Relaxed structures: P63/mmc AgCoO2(10-10) on F-43m SiGe(110)

2 cells of AgCoO2(10-10) on 3 of SiGe(110), with [1-210] along [001]; the film is strained by −3.1% and −4.2% in the plane and +2.9% along its normal. The learned potential PET-MAD placed the film on the substrate, for up to three pairs of terminations. DFT then relaxed up to 6 Å on each side of the interface, with the rest of the substrate held and the rest of the film rigid, and the same atoms of each slab alone.

The interface (36 Ag, 36 Co, 36 Ge, 6 H, 72 O and 36 Si atoms), relaxed in r2SCAN+rVV10:
222
Lattice="0 5.5305 0 -11.7319 0 0 0 0 60.48" pbc="T T F"
H -9.77 3.64 7.021
H -5.859 3.64 7.021
H -1.949 3.64 7.021
H -11.718 0.519 7.051
H -7.808 0.519 7.051
H -3.897 0.519 7.051
Si -11.725 1.399 8.258
Si -7.814 1.399 8.258
Si -3.903 1.399 8.258
Ge -9.769 2.748 8.273
Ge -5.858 2.748 8.273
Ge -1.948 2.748 8.273
Ge -11.725 0.002 10.193
Ge -7.814 0.002 10.193
Ge -3.903 0.002 10.193
Si -9.771 4.153 10.192
Si -5.86 4.153 10.192
Si -1.95 4.153 10.192
Si -11.729 1.384 12.146
Si -7.819 1.384 12.146
Si -3.908 1.384 12.146
Ge -9.773 2.767 12.148
Ge -5.862 2.767 12.148
Ge -1.952 2.767 12.148
Ge -7.821 0 14.102
Ge -3.911 0 14.102
Ge 0 0 14.102
Si -9.777 4.148 14.102
Si -5.866 4.148 14.102
Si -1.955 4.148 14.102
Si -7.821 1.383 16.057
Si -3.911 1.383 16.057
Si 0 1.383 16.057
Ge -9.777 2.765 16.057
Ge -5.866 2.765 16.057
Ge -1.955 2.765 16.057
Ge -7.821 0 18.012
Ge -3.911 0 18.012
Ge 0 0 18.012
Si -9.777 4.148 18.012
Si -5.866 4.148 18.012
Si -1.955 4.148 18.012
Si -7.821 1.383 19.968
Si -3.911 1.383 19.968
Si 0 1.383 19.968
Ge -9.777 2.765 19.968
Ge -5.866 2.765 19.968
Ge -1.955 2.765 19.968
Ge -7.821 0 21.923
Ge -3.911 0 21.923
Ge 0 0 21.923
Si -9.777 4.148 21.923
Si -5.866 4.148 21.923
Si -1.955 4.148 21.923
Si -7.821 1.383 23.878
Si -3.911 1.383 23.878
Si 0 1.383 23.878
Ge -9.777 2.765 23.878
Ge -5.866 2.765 23.878
Ge -1.955 2.765 23.878
Si -1.958 4.165 25.805
Ge -7.824 5.492 25.8
Ge -3.912 0.009 25.856
Ge -0.004 0.009 25.857
Si -9.807 4.13 25.861
Si -5.84 4.13 25.861
Si -7.826 1.484 27.667
Ge -1.959 2.77 27.708
Ge -9.85 2.731 27.831
Ge -5.801 2.73 27.831
Si -3.841 1.342 27.856
Si -0.077 1.342 27.857
Ge -7.828 5.343 29.271
Si -9.976 4.331 29.622
Si -5.68 4.331 29.62
Si -1.962 3.897 29.773
Ge -3.679 0.034 29.879
Ge -0.245 0.034 29.88
O -9.957 3.965 31.279
O -5.702 3.965 31.276
O -9.919 1.305 31.369
Ag -7.83 1.266 31.425
O -5.741 1.305 31.364
Ag -1.964 2.321 31.622
Ag -7.829 3.974 31.638
Co -10.915 5.45 32.133
Co -4.748 5.45 32.132
Co -10.893 2.614 32.225
Co -4.77 2.614 32.223
Ag -1.966 5.176 32.461
O -3.823 1.262 33.062
O -0.11 1.262 33.061
O -3.827 4.031 33.058
O -0.106 4.031 33.057
O -9.91 2.65 33.792
O -5.757 2.65 33.787
O -9.883 5.396 33.801
O -5.785 5.397 33.797
Ag -7.834 2.601 33.939
Ag -7.834 5.406 33.933
Co -10.81 1.254 34.669
Co -4.86 1.254 34.666
Co -10.81 4.027 34.66
Co -4.859 4.028 34.657
Ag -1.97 2.643 35.405
Ag -1.97 5.407 35.449
O -11.701 2.638 35.544
O -3.971 2.639 35.543
O -11.696 5.405 35.544
O -3.976 5.406 35.543
O -9.854 1.257 36.328
O -5.819 1.257 36.323
O -9.854 4.019 36.328
O -5.819 4.018 36.324
Ag -7.837 1.245 36.39
Ag -7.837 4.011 36.381
Co -10.77 2.639 37.196
Co -4.904 2.639 37.193
Co -10.77 5.405 37.196
Co -4.904 5.404 37.193
O -11.693 1.25 38.066
Ag -1.973 1.243 38.056
O -3.983 1.262 38.065
O -11.693 4.015 38.066
O -3.983 4.027 38.065
Ag -1.973 4.008 38.056
O -9.849 2.646 38.866
Ag -7.838 2.621 38.869
O -5.827 2.634 38.862
O -9.849 5.412 38.866
Ag -7.838 5.386 38.869
O -5.827 5.399 38.862
Co -10.77 1.257 39.737
Co -4.904 1.256 39.734
Co -10.77 4.022 39.737
Co -4.904 4.021 39.734
O -11.693 2.632 40.608
O -3.983 2.644 40.606
Ag -1.973 2.626 40.597
O -11.693 5.397 40.608
O -3.983 5.41 40.606
Ag -1.973 5.391 40.597
Ag -7.838 1.239 41.41
O -9.849 1.264 41.407
O -5.827 1.252 41.403
O -9.849 4.029 41.407
Ag -7.838 4.004 41.41
O -5.827 4.017 41.403
Co -10.77 2.639 42.278
Co -4.904 2.639 42.275
Co -10.77 5.405 42.278
Co -4.904 5.404 42.275
O -11.693 1.25 43.149
Ag -1.973 1.243 43.138
O -3.983 1.262 43.148
O -11.693 4.015 43.149
O -3.983 4.027 43.148
Ag -1.973 4.008 43.138
O -9.849 2.646 43.948
O -5.827 2.634 43.944
O -9.849 5.412 43.948
O -5.827 5.399 43.944
Ag -7.838 2.621 43.951
Ag -7.838 5.386 43.951
Co -10.77 1.257 44.819
Co -4.904 1.256 44.816
Co -10.77 4.022 44.819
Co -4.904 4.021 44.816
O -11.693 2.632 45.69
O -3.983 2.644 45.689
Ag -1.973 2.626 45.679
O -11.693 5.397 45.69
O -3.983 5.41 45.689
Ag -1.973 5.391 45.679
Ag -7.838 1.239 46.492
O -9.849 1.264 46.489
O -5.827 1.252 46.485
O -9.849 4.029 46.489
Ag -7.838 4.004 46.492
O -5.827 4.017 46.485
Co -10.77 2.639 47.361
Co -4.904 2.639 47.357
Co -10.77 5.405 47.361
Co -4.904 5.404 47.357
O -11.691 1.256 48.227
O -3.984 1.256 48.226
O -11.691 4.022 48.227
O -3.984 4.021 48.226
Ag -1.972 1.251 48.251
Ag -1.972 4.016 48.251
O -9.845 2.639 49.016
O -5.831 2.639 49.011
O -9.845 5.405 49.016
O -5.831 5.404 49.011
Ag -7.838 2.631 49.054
Ag -7.838 5.397 49.054
Co -10.755 1.256 49.882
Co -4.923 1.255 49.878
Co -10.755 4.022 49.882
Co -4.923 4.021 49.878
O -11.677 2.639 50.733
O -4.002 2.639 50.732
O -11.677 5.405 50.733
O -4.002 5.404 50.732
Ag -1.974 2.635 50.825
Ag -1.974 5.401 50.825
Ag -7.841 1.249 51.631
O -9.85 1.255 51.565
O -5.832 1.256 51.561
O -9.85 4.02 51.565
Ag -7.841 4.014 51.631
O -5.832 4.021 51.561
Co -10.856 2.637 52.396
Co -4.823 2.638 52.391
Co -10.856 5.402 52.396
Co -4.823 5.403 52.391
O -11.652 1.254 53.273
O -4.023 1.254 53.265
O -11.652 4.019 53.273
O -4.023 4.02 53.265
Ag -1.971 1.255 53.394
Ag -1.971 4.021 53.394

The strained slab of P63/mmc AgCoO2(10-10) alone (36 Ag, 36 Co and 72 O atoms), relaxed in r2SCAN+rVV10:
144
Lattice="0 5.5305 0 -11.7319 0 0 0 0 35.84" pbc="T T F"
Ag -7.841 1.179 6.773
Ag -7.841 3.944 6.773
O -5.792 1.179 6.947
O -5.792 3.944 6.947
O -9.89 1.179 6.952
O -9.89 3.944 6.952
Co -10.693 2.562 7.82
Co -4.99 2.561 7.817
Co -10.693 5.327 7.82
Co -4.99 5.327 7.817
O -11.695 1.179 8.633
O -3.989 1.179 8.63
Ag -1.976 1.177 8.58
O -11.695 3.944 8.633
O -3.989 3.944 8.63
Ag -1.976 3.942 8.58
Ag -7.842 2.56 9.325
Ag -7.842 5.326 9.325
O -9.873 2.562 9.466
O -5.81 2.561 9.463
O -9.873 5.327 9.466
O -5.81 5.327 9.463
Co -10.789 1.179 10.317
Co -4.894 1.179 10.313
Co -10.789 3.944 10.316
Co -4.894 3.944 10.313
Ag -1.975 2.558 11.149
Ag -1.975 5.324 11.149
O -11.696 2.562 11.183
O -3.987 2.562 11.179
O -11.696 5.327 11.183
O -3.987 5.327 11.179
Ag -7.841 1.175 11.934
Ag -7.841 3.94 11.934
O -9.859 1.18 11.971
O -5.823 1.179 11.967
O -9.859 3.945 11.971
O -5.823 3.945 11.967
Co -10.774 2.563 12.84
Co -4.908 2.562 12.837
Co -10.774 5.328 12.84
Co -4.908 5.328 12.837
O -11.697 1.173 13.71
O -3.987 1.186 13.709
Ag -1.977 1.167 13.7
O -11.697 3.939 13.71
Ag -1.977 3.932 13.7
O -3.987 3.951 13.709
Ag -7.842 2.545 14.513
O -9.853 2.57 14.51
O -5.831 2.558 14.506
O -9.853 5.335 14.51
Ag -7.842 5.31 14.513
O -5.831 5.323 14.506
Co -10.774 1.181 15.381
Co -4.908 1.18 15.378
Co -10.774 3.946 15.381
Co -4.908 3.945 15.378
Ag -1.977 2.55 16.241
Ag -1.977 5.315 16.241
O -11.697 2.556 16.252
O -3.987 2.568 16.25
O -11.697 5.321 16.252
O -3.987 5.334 16.25
O -5.831 1.175 17.047
O -5.831 3.941 17.047
O -9.853 1.187 17.051
Ag -7.842 1.163 17.054
Ag -7.842 3.928 17.054
O -9.853 3.953 17.051
Co -10.774 2.563 17.922
Co -4.908 2.562 17.919
Co -10.774 5.328 17.922
Co -4.908 5.328 17.919
O -11.697 1.173 18.793
O -3.987 1.186 18.791
Ag -1.977 1.167 18.782
O -11.697 3.939 18.793
Ag -1.977 3.932 18.782
O -3.987 3.951 18.791
Ag -7.842 2.545 19.595
O -9.853 2.57 19.592
O -5.831 2.558 19.588
O -9.853 5.335 19.592
Ag -7.842 5.31 19.595
O -5.831 5.323 19.588
Co -10.774 1.181 20.463
Co -4.908 1.18 20.46
Co -10.774 3.946 20.463
Co -4.908 3.945 20.46
Ag -1.977 2.55 21.323
O -11.697 2.556 21.334
O -3.987 2.568 21.332
O -11.697 5.321 21.334
O -3.987 5.334 21.332
Ag -1.977 5.315 21.323
O -9.853 1.187 22.133
Ag -7.842 1.163 22.136
O -5.831 1.175 22.129
Ag -7.842 3.928 22.136
O -5.831 3.941 22.129
O -9.853 3.953 22.133
Co -10.774 2.563 23.004
Co -4.908 2.562 23.001
Co -10.774 5.328 23.004
Co -4.908 5.328 23.001
O -11.694 1.18 23.871
O -3.988 1.179 23.87
Ag -1.976 1.175 23.894
O -11.694 3.945 23.871
O -3.988 3.945 23.87
Ag -1.976 3.94 23.894
O -9.849 2.563 24.66
Ag -7.842 2.555 24.698
O -5.835 2.562 24.655
O -9.849 5.329 24.66
Ag -7.842 5.321 24.698
O -5.835 5.327 24.655
Co -10.759 1.18 25.526
Co -4.927 1.179 25.522
Co -10.759 3.946 25.526
Co -4.927 3.945 25.522
O -11.681 2.563 26.377
O -4.006 2.562 26.376
O -11.681 5.328 26.377
O -4.006 5.328 26.376
Ag -1.978 2.559 26.468
Ag -1.978 5.324 26.468
O -9.854 1.178 27.209
O -5.835 1.179 27.204
O -9.854 3.944 27.209
O -5.835 3.945 27.204
Ag -7.844 1.173 27.275
Ag -7.844 3.938 27.275
Co -10.86 2.561 28.04
Co -4.827 2.562 28.035
Co -10.86 5.326 28.04
Co -4.827 5.327 28.035
O -11.656 1.177 28.917
O -4.027 1.178 28.909
O -11.656 3.943 28.917
O -4.027 3.943 28.909
Ag -1.975 1.179 29.038
Ag -1.975 3.944 29.038
